Relaxed point defects in Ti2SiY (Cmcm)

Each is one defect in a periodic cell, named by the atoms that it adds and removes. Nearby atoms may have rearranged, and its site needn't be the most stable one. Unless it was free, the lattice is the bulk crystal's, which may come from another functional.

One interstitial He atom (HeSi4Ti8Y4, net moment 0.9 μB), relaxed in r2SCAN with the lattice free:
17
Lattice="4.0282 0 4.0224 -4.0282 0 4.0224 10.0704 -9.915 0" pbc="T T T"
Ti 8.056 -8.836 2.97
Si 6.026 -6.982 2.97
Y 2.07 -3.702 2.97
Y 5.984 -3.703 2.97
Ti -0.007 -0.981 2.97
Y 4.028 -6.135 4.924
Ti 6.041 -8.879 4.989
Ti 10.069 -8.879 4.974
Y 8.056 -6.135 5.038
Si -0.001 -2.859 4.995
Si 4.027 -2.859 4.967
Ti -2.015 -0.978 4.978
Ti 2.013 -0.978 4.985
Ti 8.054 -8.868 6.992
Si 6.056 -6.979 6.992
He 4.025 -4.924 6.992
Ti 0.006 -0.96 6.992
